Relaxed structures from a DFT study of the reaction Zn* + NbCl5(g) → [1 Nb in Zn's place, with 3 Cl adsorbed]* + ZnCl2(g) at a top Zn atom (originally bonded to 3 O) on bare wurtzite ZnO(10-10)

They can include metastable forms and reference structures, such as a clean host or a free molecule. Learned potentials proposed many of the starting structures, and made any amorphous part.

A slab (Cl3NbO64Zn63), relaxed in r2SCAN+rVV10 with the first 64 atoms held:
131
Lattice="12.232 0 0 -5.4269 10.9622 0 0 0 30" pbc="T T F"
O 2.527 0.332 6
O 8.643 0.332 6
O 4.228 3.072 6
O 10.344 3.072 6
O -0.187 5.813 6
O 5.929 5.813 6
O 1.514 8.554 6
O 7.63 8.554 6
Zn 0.992 1.289 6.344
Zn 7.108 1.289 6.344
Zn 2.693 4.03 6.344
Zn 8.809 4.03 6.344
Zn -1.722 6.77 6.344
Zn 4.394 6.77 6.344
Zn -0.02 9.511 6.344
Zn 6.096 9.511 6.344
Zn 3.892 1.382 6.815
Zn 10.008 1.382 6.815
Zn -0.522 4.123 6.815
Zn 5.593 4.123 6.815
Zn 1.179 6.863 6.815
Zn 7.295 6.863 6.815
Zn -3.236 9.604 6.815
Zn 2.88 9.604 6.815
O 5.562 0.35 6.964
O 11.678 0.35 6.964
O 1.147 3.091 6.964
O 7.263 3.091 6.964
O 2.848 5.832 6.964
O 8.964 5.832 6.964
O -1.566 8.572 6.964
O 4.55 8.572 6.964
O 3.349 1.715 8.765
O 9.465 1.715 8.765
O -1.066 4.455 8.765
O 5.05 4.455 8.765
O 0.635 7.196 8.765
O 6.751 7.196 8.765
O -3.779 9.936 8.765
O 2.336 9.936 8.765
Zn 6.102 0.01 8.878
Zn 12.218 0.01 8.878
Zn 1.687 2.75 8.878
Zn 7.803 2.75 8.878
Zn 3.389 5.491 8.878
Zn 9.505 5.491 8.878
Zn -1.026 8.231 8.878
Zn 5.09 8.231 8.878
Zn 3.021 0.02 9.675
Zn 9.136 0.02 9.675
Zn 4.722 2.76 9.675
Zn 10.838 2.76 9.675
Zn 0.307 5.501 9.675
Zn 6.423 5.501 9.675
Zn 2.008 8.242 9.675
Zn 8.124 8.242 9.675
O 0.285 1.722 9.758
O 6.401 1.722 9.758
O 1.986 4.463 9.758
O 8.102 4.463 9.758
O -2.428 7.203 9.758
O 3.688 7.203 9.758
O -0.727 9.944 9.758
O 5.389 9.944 9.758
O 7.612 8.602 11.513
O 2.51 0.351 11.601
O 8.589 0.353 11.56
Zn 0.837 1.39 11.632
Zn 6.899 1.393 11.634
O 4.223 3.086 11.599
O 10.343 3.089 11.564
Zn 2.547 4.123 11.647
Zn 8.665 4.126 11.606
O -0.201 5.809 11.569
O 5.904 5.852 11.567
Zn -1.872 6.854 11.617
Zn 4.21 6.854 11.631
O 1.46 8.543 11.559
Zn -0.218 9.591 11.619
Zn 5.931 9.594 11.624
Zn 9.984 1.376 12.449
Zn 7.329 6.876 12.402
Zn 2.833 9.617 12.45
O 5.513 0.337 12.496
O 11.656 0.34 12.543
O 7.257 3.108 12.463
Zn -0.475 4.092 12.461
Zn 5.591 4.169 12.55
O 8.968 5.827 12.528
Zn 1.207 6.83 12.46
O -1.596 8.549 12.535
O 4.508 8.593 12.521
Zn -3.264 9.598 12.508
Zn 3.863 1.412 12.573
O 1.192 3.059 12.594
O 2.875 5.808 12.597
O 6.852 7.686 14.13
O 9.458 1.839 14.306
O 2.193 9.859 14.319
Zn 0.036 0.115 14.391
Zn 7.738 2.954 14.357
O -1.074 4.504 14.359
Zn 9.425 5.421 14.418
O 0.565 7.169 14.366
Zn 4.986 8.118 14.362
Zn -1.061 8.255 14.42
O -3.859 9.883 14.379
Zn 0.432 10.891 14.394
O 5.248 4.416 14.457
O 3.508 1.647 14.565
Zn 1.83 2.714 14.553
Zn 3.546 5.363 14.559
Zn -1.214 2.684 14.98
Zn 0.537 5.348 14.953
Zn 2.148 8.075 14.975
Zn 8.468 0.417 15.096
O 6.703 1.502 15.183
O -2.632 7.261 15.173
O 0.344 1.745 15.289
O 2.069 4.432 15.322
O 3.704 7.138 15.294
O -0.821 9.874 15.343
Zn 5.043 2.627 15.39
O 8.131 4.473 15.367
Zn -2.428 10.864 15.37
Nb 8.005 8.091 15.593
Cl 5.12 10.104 15.769
Zn 6.482 5.174 16.002
O 7.083 6.96 16.638
Cl -3.644 9.833 17.26
Cl 5.283 3.752 17.393

A slab (Cl3NbO64Zn63), relaxed in r2SCAN+rVV10 with the first 64 atoms held:
131
Lattice="12.232 0 0 -5.4269 10.9622 0 0 0 30" pbc="T T F"
O 2.527 0.332 6
O 8.643 0.332 6
O 4.228 3.072 6
O 10.344 3.072 6
O -0.187 5.813 6
O 5.929 5.813 6
O 1.514 8.554 6
O 7.63 8.554 6
Zn 0.992 1.289 6.344
Zn 7.108 1.289 6.344
Zn 2.693 4.03 6.344
Zn 8.809 4.03 6.344
Zn -1.722 6.77 6.344
Zn 4.394 6.77 6.344
Zn -0.02 9.511 6.344
Zn 6.096 9.511 6.344
Zn 3.892 1.382 6.815
Zn 10.008 1.382 6.815
Zn -0.522 4.123 6.815
Zn 5.593 4.123 6.815
Zn 1.179 6.863 6.815
Zn 7.295 6.863 6.815
Zn -3.236 9.604 6.815
Zn 2.88 9.604 6.815
O 5.562 0.35 6.964
O 11.678 0.35 6.964
O 1.147 3.091 6.964
O 7.263 3.091 6.964
O 2.848 5.832 6.964
O 8.964 5.832 6.964
O -1.566 8.572 6.964
O 4.55 8.572 6.964
O 3.349 1.715 8.765
O 9.465 1.715 8.765
O -1.066 4.455 8.765
O 5.05 4.455 8.765
O 0.635 7.196 8.765
O 6.751 7.196 8.765
O -3.779 9.936 8.765
O 2.336 9.936 8.765
Zn 6.102 0.01 8.878
Zn 12.218 0.01 8.878
Zn 1.687 2.75 8.878
Zn 7.803 2.75 8.878
Zn 3.389 5.491 8.878
Zn 9.505 5.491 8.878
Zn -1.026 8.231 8.878
Zn 5.09 8.231 8.878
Zn 3.021 0.02 9.675
Zn 9.136 0.02 9.675
Zn 4.722 2.76 9.675
Zn 10.838 2.76 9.675
Zn 0.307 5.501 9.675
Zn 6.423 5.501 9.675
Zn 2.008 8.242 9.675
Zn 8.124 8.242 9.675
O 0.285 1.722 9.758
O 6.401 1.722 9.758
O 1.986 4.463 9.758
O 8.102 4.463 9.758
O -2.428 7.203 9.758
O 3.688 7.203 9.758
O -0.727 9.944 9.758
O 5.389 9.944 9.758
O 8.598 0.376 11.539
O 1.479 8.54 11.549
O 7.617 8.588 11.522
O 2.464 0.331 11.576
Zn 0.798 1.391 11.634
Zn 6.912 1.396 11.633
O 10.328 3.049 11.608
O 4.213 3.101 11.606
Zn 2.524 4.138 11.642
Zn 8.66 4.109 11.611
O -0.153 5.818 11.601
O 5.91 5.836 11.574
Zn -1.831 6.845 11.602
Zn 4.215 6.854 11.624
Zn -0.184 9.59 11.615
Zn 5.955 9.614 11.612
Zn 7.355 6.865 12.389
Zn 2.876 9.616 12.425
O 5.49 0.365 12.458
Zn 3.822 1.388 12.494
O 7.248 3.108 12.508
Zn -0.496 4.102 12.47
Zn 5.586 4.169 12.537
O 9.003 5.819 12.506
O -1.556 8.533 12.529
O 4.555 8.585 12.486
Zn -3.22 9.566 12.479
O 11.631 0.348 12.553
Zn 9.931 1.347 12.559
O 1.17 3.066 12.569
O 2.874 5.811 12.581
Zn 1.225 6.891 12.561
O 6.825 7.39 14.206
O 2.258 9.942 14.203
Zn 4.97 8.138 14.328
O -3.875 9.811 14.326
Zn 0.512 10.87 14.331
Zn 0.049 0.105 14.378
Zn 7.79 2.881 14.402
O -1.062 4.483 14.398
Zn 9.473 5.451 14.399
Zn -1.024 8.249 14.429
O 3.392 1.65 14.468
O 9.406 1.67 14.489
Zn 1.74 2.751 14.517
O 5.155 4.469 14.516
Zn 3.41 5.469 14.538
O 0.647 7.241 14.475
Zn 4.982 2.598 15.008
Zn -1.277 2.657 15.016
Zn 0.522 5.416 15.004
O 6.567 1.582 15.199
O -2.634 7.293 15.183
O -0.815 9.921 15.247
O 0.309 1.74 15.275
O 2.035 4.429 15.343
O 8.101 4.512 15.269
O 3.658 7.198 15.253
Zn 2.141 8.336 15.342
Zn -2.433 10.859 15.305
Zn 6.54 5.568 15.408
Zn 8.347 0.335 15.468
Nb 8.015 8.14 15.629
Cl 5.538 9.835 15.84
O 7.143 7.006 16.701
Cl 2.322 9.893 17.17
Cl -3.477 9.864 17.256

A slab (Cl3NbO64Zn63), relaxed in r2SCAN+rVV10 with the first 64 atoms held:
131
Lattice="12.232 0 0 -5.4269 10.9622 0 0 0 30" pbc="T T F"
O 2.527 0.332 6
O 8.643 0.332 6
O 4.228 3.072 6
O 10.344 3.072 6
O -0.187 5.813 6
O 5.929 5.813 6
O 1.514 8.554 6
O 7.63 8.554 6
Zn 0.992 1.289 6.344
Zn 7.108 1.289 6.344
Zn 2.693 4.03 6.344
Zn 8.809 4.03 6.344
Zn -1.722 6.77 6.344
Zn 4.394 6.77 6.344
Zn -0.02 9.511 6.344
Zn 6.096 9.511 6.344
Zn 3.892 1.382 6.815
Zn 10.008 1.382 6.815
Zn -0.522 4.123 6.815
Zn 5.593 4.123 6.815
Zn 1.179 6.863 6.815
Zn 7.295 6.863 6.815
Zn -3.236 9.604 6.815
Zn 2.88 9.604 6.815
O 5.562 0.35 6.964
O 11.678 0.35 6.964
O 1.147 3.091 6.964
O 7.263 3.091 6.964
O 2.848 5.832 6.964
O 8.964 5.832 6.964
O -1.566 8.572 6.964
O 4.55 8.572 6.964
O 3.349 1.715 8.765
O 9.465 1.715 8.765
O -1.066 4.455 8.765
O 5.05 4.455 8.765
O 0.635 7.196 8.765
O 6.751 7.196 8.765
O -3.779 9.936 8.765
O 2.336 9.936 8.765
Zn 6.102 0.01 8.878
Zn 12.218 0.01 8.878
Zn 1.687 2.75 8.878
Zn 7.803 2.75 8.878
Zn 3.389 5.491 8.878
Zn 9.505 5.491 8.878
Zn -1.026 8.231 8.878
Zn 5.09 8.231 8.878
Zn 3.021 0.02 9.675
Zn 9.136 0.02 9.675
Zn 4.722 2.76 9.675
Zn 10.838 2.76 9.675
Zn 0.307 5.501 9.675
Zn 6.423 5.501 9.675
Zn 2.008 8.242 9.675
Zn 8.124 8.242 9.675
O 0.285 1.722 9.758
O 6.401 1.722 9.758
O 1.986 4.463 9.758
O 8.102 4.463 9.758
O -2.428 7.203 9.758
O 3.688 7.203 9.758
O -0.727 9.944 9.758
O 5.389 9.944 9.758
O 8.596 0.377 11.538
O 7.615 8.568 11.548
O 2.462 0.357 11.557
Zn 0.787 1.404 11.643
Zn 6.911 1.396 11.63
O 4.195 3.095 11.605
O 10.337 3.054 11.608
Zn 2.508 4.141 11.65
Zn 8.666 4.105 11.609
O -0.149 5.825 11.597
O 5.887 5.822 11.562
Zn -1.829 6.846 11.604
Zn 4.203 6.857 11.636
O 1.493 8.542 11.551
Zn -0.159 9.596 11.608
Zn 5.95 9.61 11.622
Zn 7.337 6.825 12.375
Zn -3.173 9.576 12.394
Zn 2.894 9.613 12.421
O 11.637 0.346 12.549
O 5.482 0.374 12.458
Zn 9.943 1.348 12.54
Zn 3.808 1.393 12.513
O 7.246 3.109 12.502
Zn -0.506 4.123 12.487
Zn 5.572 4.156 12.529
O 9.001 5.815 12.484
O -1.532 8.541 12.51
O 4.564 8.575 12.506
O 1.156 3.072 12.588
O 2.86 5.815 12.59
Zn 1.213 6.902 12.574
O 2.272 9.952 14.199
O 6.799 7.153 14.254
O -3.751 9.912 14.258
Zn 0.52 10.862 14.313
Zn 12.132 0.154 14.44
Zn 7.817 2.881 14.378
O -1.092 4.57 14.397
Zn 9.436 5.584 14.416
Zn 4.89 8.235 14.411
Zn -1.104 8.258 14.45
O 3.383 1.642 14.495
O 9.437 1.659 14.472
Zn 1.715 2.732 14.541
O 5.141 4.427 14.504
Zn 3.42 5.469 14.542
O 0.602 7.27 14.478
Zn 4.989 2.57 15.008
Zn -1.322 2.766 15.02
Zn 0.531 5.44 15.002
O -2.833 7.465 15.027
O 6.591 1.578 15.187
O 6.108 9.473 15.227
O 0.233 1.779 15.291
O 2.028 4.428 15.332
O 8.17 4.483 15.283
O 3.609 7.208 15.258
Zn 2.095 8.349 15.33
Nb 7.774 8.441 15.327
O -0.757 9.908 15.291
Zn 6.558 5.46 15.406
Zn -2.351 10.882 15.419
Zn 8.346 0.371 15.454
Cl 6.872 6.957 17.196
Cl -3.56 9.936 17.201
Cl 2.645 9.901 17.156

A slab (Cl3NbO64Zn63), relaxed in r2SCAN+rVV10 with the first 64 atoms held:
131
Lattice="12.232 0 0 -5.4269 10.9622 0 0 0 30" pbc="T T F"
O 2.527 0.332 6
O 8.643 0.332 6
O 4.228 3.072 6
O 10.344 3.072 6
O -0.187 5.813 6
O 5.929 5.813 6
O 1.514 8.554 6
O 7.63 8.554 6
Zn 0.992 1.289 6.344
Zn 7.108 1.289 6.344
Zn 2.693 4.03 6.344
Zn 8.809 4.03 6.344
Zn -1.722 6.77 6.344
Zn 4.394 6.77 6.344
Zn -0.02 9.511 6.344
Zn 6.096 9.511 6.344
Zn 3.892 1.382 6.815
Zn 10.008 1.382 6.815
Zn -0.522 4.123 6.815
Zn 5.593 4.123 6.815
Zn 1.179 6.863 6.815
Zn 7.295 6.863 6.815
Zn -3.236 9.604 6.815
Zn 2.88 9.604 6.815
O 5.562 0.35 6.964
O 11.678 0.35 6.964
O 1.147 3.091 6.964
O 7.263 3.091 6.964
O 2.848 5.832 6.964
O 8.964 5.832 6.964
O -1.566 8.572 6.964
O 4.55 8.572 6.964
O 3.349 1.715 8.765
O 9.465 1.715 8.765
O -1.066 4.455 8.765
O 5.05 4.455 8.765
O 0.635 7.196 8.765
O 6.751 7.196 8.765
O -3.779 9.936 8.765
O 2.336 9.936 8.765
Zn 6.102 0.01 8.878
Zn 12.218 0.01 8.878
Zn 1.687 2.75 8.878
Zn 7.803 2.75 8.878
Zn 3.389 5.491 8.878
Zn 9.505 5.491 8.878
Zn -1.026 8.231 8.878
Zn 5.09 8.231 8.878
Zn 3.021 0.02 9.675
Zn 9.136 0.02 9.675
Zn 4.722 2.76 9.675
Zn 10.838 2.76 9.675
Zn 0.307 5.501 9.675
Zn 6.423 5.501 9.675
Zn 2.008 8.242 9.675
Zn 8.124 8.242 9.675
O 0.285 1.722 9.758
O 6.401 1.722 9.758
O 1.986 4.463 9.758
O 8.102 4.463 9.758
O -2.428 7.203 9.758
O 3.688 7.203 9.758
O -0.727 9.944 9.758
O 5.389 9.944 9.758
O 10.328 3.083 11.544
O -0.181 5.817 11.548
O 7.595 8.6 11.518
O 2.492 0.311 11.589
O 8.615 0.373 11.597
Zn 0.823 1.37 11.623
Zn 6.918 1.404 11.636
O 4.241 3.089 11.609
Zn 2.553 4.132 11.633
Zn 8.67 4.133 11.615
O 5.894 5.854 11.574
Zn -1.852 6.834 11.612
Zn 4.205 6.874 11.627
O 1.466 8.513 11.591
Zn -0.205 9.575 11.619
Zn 5.925 9.612 11.616
Zn -0.448 4.074 12.433
Zn 7.342 6.877 12.393
Zn 2.826 9.62 12.443
O 5.526 0.337 12.492
O 11.632 0.345 12.53
Zn 3.845 1.379 12.503
Zn 9.995 1.44 12.533
O 1.219 3.038 12.53
O 7.258 3.113 12.507
Zn 5.604 4.179 12.531
O 8.97 5.84 12.509
O -1.579 8.533 12.546
O 4.513 8.608 12.522
Zn -3.249 9.56 12.497
O 2.876 5.819 12.574
Zn 1.167 6.795 12.555
O -1.055 4.494 14.2
O 6.826 7.466 14.204
Zn 5.005 8.169 14.348
Zn -0.007 0.165 14.372
O 9.533 1.879 14.438
Zn 7.826 2.956 14.406
Zn 9.516 5.407 14.4
Zn -1.02 8.227 14.434
O -3.95 9.825 14.354
O 2.221 9.858 14.358
Zn 0.47 10.874 14.393
O 3.429 1.661 14.475
Zn 1.732 2.778 14.504
O 5.169 4.459 14.511
Zn 3.407 5.416 14.515
O 0.57 7.106 14.478
Zn 8.582 0.381 15.048
Zn 5.052 2.584 14.987
Zn 2.146 8.046 15.012
O 6.663 1.551 15.173
O -2.62 7.271 15.198
O 0.326 1.75 15.262
O 2.007 4.463 15.29
O 8.052 4.596 15.254
O 3.745 7.15 15.285
O -0.867 9.908 15.272
Zn -2.475 10.895 15.304
Zn -1.207 2.868 15.364
Zn 0.33 5.313 15.37
Zn 6.497 5.633 15.416
Nb 8.064 8.153 15.624
Cl 5.174 10.057 15.806
O 7.077 7.101 16.685
Cl -0.947 4.405 17.13
Cl -3.565 9.915 17.249
